Relaxed structures: I4/mmm In(101) on P-3m1 HfTe2(0001)

4 cells of In(101) on 3 of HfTe2(0001), with [1-1-1] along [1-100]; the film is strained by +3.8% and +3.2% in the plane and −5.9% along its normal. The learned potential PET-MAD placed the film on the substrate, for up to three pairs of terminations. DFT then relaxed up to 6 Å on each side of the interface, with the rest of the substrate held and the rest of the film rigid, and the same atoms of each slab alone.

The interface (Hf6In20Te12), relaxed in r2SCAN+rVV10:
38
Lattice="0 6.8659 0 -5.9461 -3.433 0 0 0 38.4" pbc="T T F"
Te -1.985 1.142 7.412
Te -3.967 4.574 7.412
Te -0.003 4.574 7.412
Hf -3.968 -0.009 9.167
Hf -1.986 3.424 9.167
Hf -0.004 6.857 9.167
Te -1.986 -1.145 10.914
Te -3.968 2.288 10.914
Te -0.004 2.288 10.914
Te -3.982 -2.288 14.166
Te -1.995 1.143 14.171
Te -0.017 4.58 14.166
Hf -3.98 -0.001 15.892
Hf -0.009 -0.004 15.897
Hf -1.997 3.432 15.893
Te -1.997 -1.146 17.662
Te -3.973 2.285 17.668
Te -0.013 2.291 17.663
In -5.151 -0.305 20.803
In -2.21 1.216 20.801
In -5.248 3.119 20.781
In -2.231 4.604 20.795
In -4.233 -2.104 23.41
In -1.295 -0.552 23.406
In -4.191 1.419 23.388
In -1.192 2.898 23.408
In -3.223 -0.47 25.941
In -0.25 1.247 25.941
In -3.223 2.963 25.941
In -0.25 4.68 25.941
In -5.213 -0.463 28.438
In -2.24 1.253 28.438
In -5.213 2.97 28.438
In -2.24 4.686 28.438
In -4.228 -2.165 31.056
In -1.255 -0.448 31.056
In -4.228 1.268 31.056
In -1.255 2.985 31.056

The strained slab of I4/mmm In(101) alone (In20), relaxed in r2SCAN+rVV10:
20
Lattice="0 6.8659 0 -5.9461 -3.433 0 0 0 24" pbc="T T F"
In -5.178 -0.387 6.937
In -2.205 1.33 6.937
In -5.178 3.046 6.937
In -2.205 4.762 6.937
In -4.203 -2.11 9.502
In -1.23 -0.393 9.502
In -4.203 1.323 9.502
In -1.23 3.04 9.502
In -3.228 -0.395 11.997
In -0.255 1.322 11.997
In -3.228 3.038 11.997
In -0.255 4.755 11.997
In -5.218 -0.388 14.493
In -2.245 1.328 14.493
In -5.218 3.045 14.493
In -2.245 4.761 14.493
In -4.233 -2.09 17.112
In -1.26 -0.373 17.112
In -4.233 1.343 17.112
In -1.26 3.06 17.112
